Relaxed structures: Si0.0625Ge0.9375/Si0.4375Ge0.5625 on Si0.375Ge0.625(001)

Each layer is strained to the substrate's lattice, and an alloy is one quasirandom cell.

Bulk Si0.4375Ge0.5625, strained in its (001) plane (18 Ge and 14 Si atoms), relaxed in r2SCAN+rVV10:
32
Lattice="7.8743 0 0 0 7.8743 0 0 0 11.0632" pbc="T T T"
Si 7.845 0.013 0.691
Ge 0 3.921 0.664
Ge 3.937 3.955 0.691
Ge 3.968 7.858 0.72
Ge 1.955 3.96 2.109
Ge 5.918 3.96 2.107
Ge 1.935 7.852 2.08
Si 5.94 7.852 2.08
Ge 5.914 1.93 3.486
Ge 1.961 1.959 3.515
Si 1.933 5.915 3.483
Si 5.944 5.943 3.457
Ge 3.945 5.919 4.802
Si 7.868 5.939 4.831
Si 7.866 1.937 4.884
Si 3.945 1.956 4.859
Ge 3.967 3.922 6.223
Ge 7.844 3.952 6.195
Si 7.873 7.861 6.223
Ge 3.937 0.015 6.251
Ge 1.956 3.959 7.616
Si 5.919 3.958 7.613
Si 1.936 7.852 7.589
Si 5.937 7.852 7.588
Si 5.915 5.913 8.934
Ge 1.931 1.929 8.991
Ge 5.944 1.96 8.961
Si 1.959 5.942 8.961
Ge 3.944 5.92 10.307
Ge 7.866 5.939 10.338
Si 7.865 1.935 10.393
Ge 3.946 1.957 10.368

A superlattice of the two layers (72 Ge and 24 Si atoms), relaxed in r2SCAN:
96
Lattice="7.8743 0 0 0 7.8743 0 0 0 33.653" pbc="T T T"
Ge 3.909 0.018 0.727
Ge 3.942 3.922 0.684
Ge 7.87 3.945 0.678
Ge 0.027 7.868 0.713
Ge 1.967 3.94 2.108
Ge 5.908 3.94 2.118
Si 1.965 7.872 2.123
Ge 5.908 7.872 2.125
Ge 1.966 1.944 3.516
Ge 5.909 1.97 3.543
Ge 1.969 5.931 3.521
Ge 5.905 5.905 3.549
Ge 0.006 1.966 4.963
Ge 3.932 1.965 4.957
Ge 0.005 5.909 4.97
Ge 3.931 5.909 4.963
Ge 0.001 0.006 6.4
Ge 3.936 0.001 6.39
Ge 0.005 3.931 6.395
Ge 3.932 3.936 6.385
Ge 1.974 0.006 7.823
Ge 5.901 0.006 7.822
Ge 1.974 3.931 7.823
Ge 5.901 3.932 7.822
Ge 1.969 5.906 9.237
Ge 5.905 5.91 9.244
Ge 1.997 1.969 9.262
Ge 5.877 1.965 9.268
Ge 0.005 1.964 10.666
Si 3.932 1.966 10.666
Ge 0.005 5.91 10.667
Ge 3.932 5.909 10.668
Ge 0.026 0.001 12.104
Ge 3.909 0.03 12.078
Ge 0.001 3.935 12.084
Ge 3.935 3.908 12.063
Si 1.974 0.005 13.491
Ge 5.898 0.005 13.492
Ge 1.971 3.93 13.507
Ge 5.902 3.931 13.499
Ge 1.969 1.93 14.91
Ge 5.904 1.963 14.927
Ge 1.97 5.942 14.894
Ge 5.902 5.909 14.911
Ge 3.934 1.96 16.35
Ge 0.001 5.938 16.337
Ge 3.934 5.914 16.331
Ge 0.002 1.931 16.352
Ge 0.006 3.937 17.733
Ge 3.93 3.945 17.759
Ge 3.962 7.865 17.779
Si 7.852 7.869 17.76
Ge 1.935 7.852 19.149
Si 5.939 7.854 19.136
Ge 1.956 3.958 19.184
Ge 5.918 3.958 19.169
Ge 5.916 1.928 20.549
Si 5.943 5.944 20.516
Ge 1.96 1.957 20.585
Si 1.934 5.916 20.55
Si 7.866 1.936 21.95
Si 3.947 1.956 21.923
Ge 3.947 5.919 21.866
Si 7.867 5.94 21.891
Ge 3.938 0.015 23.314
Ge 3.969 3.922 23.286
Ge 7.843 3.953 23.256
Si 7.872 7.86 23.285
Si 1.935 7.852 24.65
Si 5.938 7.852 24.649
Ge 1.956 3.959 24.677
Si 5.919 3.959 24.675
Ge 5.945 1.96 26.021
Si 1.959 5.943 26.022
Si 5.915 5.914 25.992
Ge 1.93 1.928 26.053
Ge 3.947 1.956 27.429
Ge 3.946 5.922 27.365
Ge 7.864 5.941 27.396
Si 7.863 1.934 27.454
Si 7.843 0.012 28.815
Ge 7.872 3.922 28.786
Ge 3.939 3.957 28.811
Ge 3.97 7.857 28.845
Ge 1.957 3.963 30.225
Ge 5.917 3.963 30.234
Ge 1.933 7.85 30.2
Si 5.941 7.851 30.211
Ge 5.913 1.933 31.614
Ge 1.962 1.963 31.626
Si 1.932 5.914 31.602
Si 5.945 5.942 31.592
Ge 3.938 5.923 32.929
Si 0.001 1.959 32.996
Si 3.938 1.954 32.981
Si 0.002 5.919 32.954
